Relaxed crystal structures

Ca3O2 (P63/mcm), relaxed in r2SCAN:
{"group": "P6_3/mcm", "cell": {"a": 6.008, "c": 5.978}, "sites": [["Ca", "6g", 0.3734, 0, 0.25], ["O", "4d", "1/3", "2/3", 0]]}

Ca3O2 (P-3m1), relaxed in r2SCAN:
{"group": "P-3m1", "cell": {"a": 3.473, "c": 8.674}, "sites": [["Ca", "1a", 0, 0, 0], ["O", "2d", "1/3", "2/3", 0.1578], ["Ca", "2d", "2/3", "1/3", 0.3158]]}

Ca3O2 (Fddd), relaxed in r2SCAN:
{"group": "Fddd", "origin": 2, "cell": {"a": 6.989, "b": 9.889, "c": 20.921}, "sites": [["O", "16g", 0.125, 0.125, 0.043], ["O", "16g", 0.125, 0.125, 0.3732], ["Ca", "16e", 0.3656, 0.125, 0.125], ["Ca", "32h", 0.3707, 0.1167, 0.2948]]}

Ca3O2 (P4/nmm), relaxed in r2SCAN:
{"group": "P4/nmm", "origin": 2, "cell": {"a": 3.43, "c": 126.193}, "sites": [["Ca", "2c", 0.25, 0.25, 0.0094], ["O", "2c", 0.75, 0.75, 0.0094], ["O", "2c", 0.25, 0.25, 0.0283], ["Ca", "2c", 0.75, 0.75, 0.0283], ["Ca", "2c", 0.25, 0.25, 0.0472], ["O", "2c", 0.75, 0.75, 0.0472], ["O", "2c", 0.25, 0.25, 0.0661], ["Ca", "2c", 0.75, 0.75, 0.0661], ["Ca", "2c", 0.25, 0.25, 0.085], ["O", "2c", 0.75, 0.75, 0.085], ["O", "2c", 0.25, 0.25, 0.1039], ["Ca", "2c", 0.75, 0.75, 0.1039], ["Ca", "2c", 0.25, 0.25, 0.1228], ["O", "2c", 0.75, 0.75, 0.1228], ["O", "2c", 0.25, 0.25, 0.1417], ["Ca", "2c", 0.75, 0.75, 0.1417], ["Ca", "2c", 0.25, 0.25, 0.1605], ["O", "2c", 0.75, 0.75, 0.1605], ["O", "2c", 0.25, 0.25, 0.1794], ["Ca", "2c", 0.75, 0.75, 0.1794], ["Ca", "2c", 0.25, 0.25, 0.1983], ["O", "2c", 0.75, 0.75, 0.1983], ["O", "2c", 0.25, 0.25, 0.2172], ["Ca", "2c", 0.75, 0.75, 0.2172], ["Ca", "2c", 0.25, 0.25, 0.2361], ["O", "2c", 0.75, 0.75, 0.2361], ["O", "2c", 0.25, 0.25, 0.255], ["Ca", "2c", 0.75, 0.75, 0.255], ["Ca", "2c", 0.25, 0.25, 0.2739], ["O", "2c", 0.75, 0.75, 0.2739], ["O", "2c", 0.25, 0.25, 0.2929], ["Ca", "2c", 0.75, 0.75, 0.2926], ["Ca", "2c", 0.25, 0.25, 0.3135], ["Ca", "2c", 0.75, 0.75, 0.3381], ["Ca", "2c", 0.25, 0.25, 0.3628], ["Ca", "2c", 0.75, 0.75, 0.3876], ["Ca", "2c", 0.25, 0.25, 0.4124], ["Ca", "2c", 0.75, 0.75, 0.4373], ["Ca", "2c", 0.25, 0.25, 0.4622], ["Ca", "2c", 0.75, 0.75, 0.4874]]}

Ca3O2 (P-3), relaxed in r2SCAN:
{"group": "P-3", "cell": {"a": 6.816, "c": 38.469}, "sites": [["Ca", "1a", 0, 0, 0], ["Ca", "3e", 0.5, 0, 0], ["O", "2d", "1/3", "2/3", 0.0359], ["O", "6g", 0.3333, 0.1667, 0.0359], ["Ca", "2d", "2/3", "1/3", 0.0718], ["Ca", "6g", 0.1666, 0.3333, 0.0717], ["O", "2c", 0, 0, 0.1076], ["O", "6g", 0.5, 0, 0.1076], ["Ca", "2d", "1/3", "2/3", 0.1434], ["Ca", "6g", 0.3333, 0.1667, 0.1435], ["O", "2d", "2/3", "1/3", 0.1794], ["O", "6g", 0.1667, 0.3334, 0.1794], ["Ca", "2c", 0, 0, 0.2154], ["Ca", "6g", 0.4993, -0.0012, 0.2151], ["O", "2d", "1/3", "2/3", 0.2514], ["O", "6g", 0.3343, 0.1672, 0.2512], ["Ca", "2d", "2/3", "1/3", 0.2855], ["Ca", "6g", 0.1668, 0.3319, 0.2881], ["Ca", "2c", 0, 0, 0.3731], ["Ca", "2d", "1/3", "2/3", 0.3736], ["Ca", "2d", "2/3", "1/3", 0.3738], ["Ca", "6g", 0.3329, -0.0001, 0.4579]]}

Ca3O2 (Cmcm), relaxed in r2SCAN:
{"group": "Cmcm", "cell": {"a": 4.765, "b": 142.579, "c": 4.765}, "sites": [["O", "4c", 0, 0.0084, 0.25], ["O", "4c", 0.5, 0.0084, 0.75], ["Ca", "4c", 0, 0.0084, 0.75], ["Ca", "4c", 0.5, 0.0084, 0.25], ["Ca", "4c", 0, 0.0253, 0.25], ["Ca", "4c", 0.5, 0.0253, 0.75], ["O", "4c", 0, 0.0253, 0.75], ["O", "4c", 0.5, 0.0253, 0.25], ["O", "4c", 0, 0.0422, 0.25], ["O", "4c", 0.5, 0.0422, 0.75], ["Ca", "4c", 0, 0.0422, 0.75], ["Ca", "4c", 0.5, 0.0422, 0.25], ["Ca", "4c", 0, 0.059, 0.25], ["Ca", "4c", 0.5, 0.059, 0.75], ["O", "4c", 0, 0.0591, 0.75], ["O", "4c", 0.5, 0.059, 0.25], ["O", "4c", 0, 0.0759, 0.25], ["O", "4c", 0.5, 0.0759, 0.75], ["Ca", "4c", 0, 0.0759, 0.75], ["Ca", "4c", 0.5, 0.0759, 0.25], ["Ca", "4c", 0, 0.0928, 0.25], ["Ca", "4c", 0.5, 0.0928, 0.75], ["O", "4c", 0, 0.093, 0.75], ["O", "4c", 0.5, 0.0926, 0.25], ["O", "4c", 0, 0.1097, 0.25], ["O", "4c", 0.5, 0.1097, 0.75], ["Ca", "4c", 0, 0.1097, 0.75], ["Ca", "4c", 0.5, 0.1096, 0.25], ["Ca", "4c", 0, 0.1267, 0.25], ["Ca", "4c", 0.5, 0.1267, 0.75], ["O", "4c", 0, 0.1283, 0.75], ["O", "4c", 0.5, 0.1253, 0.25], ["Ca", "4c", 0, 0.1448, 0.75], ["Ca", "4c", 0.5, 0.1578, 0.25], ["Ca", "4c", 0, 0.1723, 0.75], ["Ca", "4c", 0.5, 0.1864, 0.25], ["Ca", "4c", 0, 0.2005, 0.75], ["Ca", "4c", 0.5, 0.2147, 0.25], ["Ca", "4c", 0, 0.2288, 0.75], ["Ca", "4c", 0.5, 0.2429, 0.25]]}

Ca3O2 (P21/m), relaxed in r2SCAN:
{"group": "P2_1/m", "cell": {"a": 5.881, "b": 3.46, "c": 74.696, "beta": 91.12}, "sites": [["Ca", "2e", 0.25, 0.25, 0], ["O", "2e", 0.5879, 0.25, 0.0184], ["O", "2e", 0.0879, 0.75, 0.0184], ["Ca", "2e", 0.9258, 0.25, 0.0368], ["Ca", "2e", 0.4258, 0.75, 0.0368], ["O", "2e", 0.2637, 0.25, 0.0553], ["O", "2e", 0.7637, 0.75, 0.0553], ["Ca", "2e", 0.6016, 0.25, 0.0737], ["Ca", "2e", 0.1016, 0.75, 0.0737], ["O", "2e", 0.9394, 0.25, 0.0921], ["O", "2e", 0.4394, 0.75, 0.0921], ["Ca", "2e", 0.2773, 0.25, 0.1105], ["Ca", "2e", 0.7773, 0.75, 0.1105], ["O", "2e", 0.6152, 0.25, 0.1289], ["O", "2e", 0.1152, 0.75, 0.1289], ["Ca", "2e", 0.9531, 0.25, 0.1474], ["Ca", "2e", 0.4531, 0.75, 0.1473], ["O", "2e", 0.2911, 0.25, 0.1658], ["O", "2e", 0.7909, 0.75, 0.1658], ["Ca", "2e", 0.6287, 0.25, 0.1842], ["Ca", "2e", 0.1291, 0.75, 0.1842], ["O", "2e", 0.9671, 0.25, 0.2026], ["O", "2e", 0.4664, 0.75, 0.2027], ["Ca", "2e", 0.3047, 0.25, 0.2211], ["Ca", "2e", 0.8047, 0.75, 0.2209], ["O", "2e", 0.6443, 0.25, 0.2394], ["O", "2e", 0.1406, 0.75, 0.2396], ["Ca", "2e", 0.9773, 0.25, 0.2576], ["Ca", "2e", 0.4849, 0.75, 0.258], ["O", "2e", 0.3201, 0.25, 0.2757], ["O", "2e", 0.8156, 0.75, 0.2771], ["Ca", "2e", 0.6628, 0.25, 0.2977], ["Ca", "2e", 0.1598, 0.75, 0.2928], ["Ca", "2e", 0.2105, 0.25, 0.3359], ["Ca", "2e", 0.7153, 0.75, 0.3582], ["Ca", "2e", 0.2218, 0.25, 0.3846], ["Ca", "2e", 0.7281, 0.75, 0.4104], ["Ca", "2e", 0.2344, 0.25, 0.4359], ["Ca", "2e", 0.7406, 0.75, 0.4615], ["Ca", "2e", 0.2469, 0.25, 0.4872]]}

Ca3O2 (P4/nmm), relaxed in r2SCAN:
{"group": "P4/nmm", "origin": 2, "cell": {"a": 4.781, "c": 69.515}, "sites": [["Ca", "2a", 0.75, 0.25, 0], ["O", "2c", 0.25, 0.25, 0], ["O", "4f", 0.75, 0.25, 0.0345], ["Ca", "2c", 0.25, 0.25, 0.0345], ["Ca", "2c", 0.75, 0.75, 0.0345], ["Ca", "4f", 0.75, 0.25, 0.0691], ["O", "2c", 0.25, 0.25, 0.0691], ["O", "2c", 0.75, 0.75, 0.0691], ["O", "4f", 0.75, 0.25, 0.1036], ["Ca", "2c", 0.25, 0.25, 0.1036], ["Ca", "2c", 0.75, 0.75, 0.1036], ["Ca", "4f", 0.75, 0.25, 0.1382], ["O", "2c", 0.25, 0.25, 0.1382], ["O", "2c", 0.75, 0.75, 0.1381], ["O", "4f", 0.75, 0.25, 0.1727], ["Ca", "2c", 0.25, 0.25, 0.1728], ["Ca", "2c", 0.75, 0.75, 0.1726], ["Ca", "4f", 0.75, 0.25, 0.2073], ["O", "2c", 0.25, 0.25, 0.2074], ["O", "2c", 0.75, 0.75, 0.207], ["O", "4f", 0.75, 0.25, 0.2421], ["Ca", "2c", 0.25, 0.25, 0.2427], ["Ca", "2c", 0.75, 0.75, 0.2407], ["Ca", "4f", 0.75, 0.25, 0.2778], ["O", "2c", 0.25, 0.25, 0.278], ["Ca", "2c", 0.25, 0.25, 0.3143], ["Ca", "2c", 0.75, 0.75, 0.3375], ["Ca", "2c", 0.25, 0.25, 0.3691], ["Ca", "2c", 0.75, 0.75, 0.398], ["Ca", "2c", 0.25, 0.25, 0.4272], ["Ca", "2c", 0.75, 0.75, 0.4564], ["Ca", "2c", 0.25, 0.25, 0.4854]]}

Ca3O2 (Cmcm), relaxed in r2SCAN:
{"group": "Cmcm", "cell": {"a": 4.795, "b": 137.922, "c": 4.794}, "sites": [["O", "4c", 0, 0.0087, 0.25], ["O", "4c", 0.5, 0.0087, 0.75], ["Ca", "4c", 0, 0.0087, 0.75], ["Ca", "4c", 0.5, 0.0087, 0.25], ["Ca", "4c", 0, 0.0261, 0.25], ["Ca", "4c", 0.5, 0.0261, 0.75], ["O", "4c", 0, 0.0261, 0.75], ["O", "4c", 0.5, 0.0261, 0.25], ["O", "4c", 0, 0.0435, 0.25], ["O", "4c", 0.5, 0.0435, 0.75], ["Ca", "4c", 0, 0.0435, 0.75], ["Ca", "4c", 0.5, 0.0435, 0.25], ["Ca", "4c", 0, 0.0608, 0.25], ["Ca", "4c", 0.5, 0.0608, 0.75], ["O", "4c", 0, 0.0608, 0.75], ["O", "4c", 0.5, 0.0608, 0.25], ["O", "4c", 0, 0.0782, 0.25], ["O", "4c", 0.5, 0.0782, 0.75], ["Ca", "4c", 0, 0.0782, 0.75], ["Ca", "4c", 0.5, 0.0782, 0.25], ["Ca", "4c", 0, 0.0956, 0.25], ["Ca", "4c", 0.5, 0.0956, 0.75], ["O", "4c", 0, 0.0956, 0.75], ["O", "4c", 0.5, 0.0956, 0.25], ["O", "4c", 0, 0.113, 0.25], ["O", "4c", 0.5, 0.1129, 0.75], ["Ca", "4c", 0, 0.113, 0.75], ["Ca", "4c", 0.5, 0.113, 0.25], ["Ca", "4c", 0, 0.1303, 0.25], ["Ca", "4c", 0.5, 0.1302, 0.75], ["O", "4c", 0, 0.1305, 0.75], ["O", "4c", 0.5, 0.1305, 0.25], ["Ca", "4c", 0, 0.1493, 0.75], ["Ca", "4c", 0.5, 0.1493, 0.25], ["Ca", "4c", 0, 0.1706, 0.25], ["Ca", "4c", 0.5, 0.1835, 0.75], ["Ca", "4c", 0, 0.1987, 0.25], ["Ca", "4c", 0.5, 0.2133, 0.75], ["Ca", "4c", 0, 0.228, 0.25], ["Ca", "4c", 0.5, 0.2427, 0.75]]}

Ca3O2 (Pmmn), relaxed in r2SCAN:
{"group": "Pmmn", "origin": 2, "cell": {"a": 3.477, "b": 4.785, "c": 90.305}, "sites": [["Ca", "2a", 0.25, 0.25, 0.0093], ["O", "2b", 0.25, 0.75, 0.0093], ["Ca", "2a", 0.75, 0.75, 0.028], ["O", "2b", 0.75, 0.25, 0.028], ["Ca", "2a", 0.25, 0.25, 0.0466], ["O", "2b", 0.25, 0.75, 0.0466], ["Ca", "2a", 0.75, 0.75, 0.0653], ["O", "2b", 0.75, 0.25, 0.0653], ["Ca", "2a", 0.25, 0.25, 0.0839], ["O", "2b", 0.25, 0.75, 0.0839], ["Ca", "2a", 0.75, 0.75, 0.1026], ["O", "2b", 0.75, 0.25, 0.1026], ["Ca", "2a", 0.25, 0.25, 0.1212], ["O", "2b", 0.25, 0.75, 0.1212], ["Ca", "2a", 0.75, 0.75, 0.1399], ["O", "2b", 0.75, 0.25, 0.1399], ["Ca", "2a", 0.25, 0.25, 0.1585], ["O", "2b", 0.25, 0.75, 0.1585], ["Ca", "2a", 0.75, 0.75, 0.1772], ["O", "2b", 0.75, 0.25, 0.1772], ["Ca", "2a", 0.25, 0.25, 0.1958], ["O", "2b", 0.25, 0.75, 0.1958], ["Ca", "2a", 0.75, 0.75, 0.2144], ["O", "2b", 0.75, 0.25, 0.2145], ["Ca", "2a", 0.25, 0.25, 0.2331], ["O", "2b", 0.25, 0.75, 0.2331], ["Ca", "2a", 0.75, 0.75, 0.2517], ["O", "2b", 0.75, 0.25, 0.2518], ["Ca", "2a", 0.25, 0.25, 0.2706], ["O", "2b", 0.25, 0.75, 0.2705], ["Ca", "2a", 0.75, 0.75, 0.2887], ["O", "2b", 0.75, 0.25, 0.2891], ["Ca", "2a", 0.25, 0.25, 0.3089], ["Ca", "2a", 0.75, 0.75, 0.3345], ["Ca", "2a", 0.25, 0.25, 0.3601], ["Ca", "2a", 0.75, 0.75, 0.3856], ["Ca", "2a", 0.25, 0.25, 0.4108], ["Ca", "2a", 0.75, 0.75, 0.4362], ["Ca", "2a", 0.25, 0.25, 0.4617], ["Ca", "2a", 0.75, 0.75, 0.4872]]}

Ca3O2 (P4/nmm), relaxed in r2SCAN:
{"group": "P4/nmm", "origin": 2, "cell": {"a": 3.431, "c": 62.84}, "sites": [["Ca", "2c", 0.25, 0.25, 0.019], ["Ca", "2c", 0.25, 0.25, 0.0948], ["Ca", "2c", 0.25, 0.25, 0.1706], ["Ca", "2c", 0.25, 0.25, 0.2465], ["Ca", "2c", 0.25, 0.25, 0.326], ["Ca", "2c", 0.25, 0.25, 0.4253], ["Ca", "2c", 0.25, 0.25, 0.5249], ["Ca", "2c", 0.25, 0.25, 0.6246], ["Ca", "2c", 0.25, 0.25, 0.716], ["Ca", "2c", 0.25, 0.25, 0.7914], ["Ca", "2c", 0.25, 0.25, 0.8673], ["Ca", "2c", 0.25, 0.25, 0.9431], ["O", "2c", 0.25, 0.25, 0.0569], ["O", "2c", 0.25, 0.25, 0.1327], ["O", "2c", 0.25, 0.25, 0.2086], ["O", "2c", 0.25, 0.25, 0.2846], ["O", "2c", 0.25, 0.25, 0.7535], ["O", "2c", 0.25, 0.25, 0.8294], ["O", "2c", 0.25, 0.25, 0.9052], ["O", "2c", 0.25, 0.25, 0.981]]}
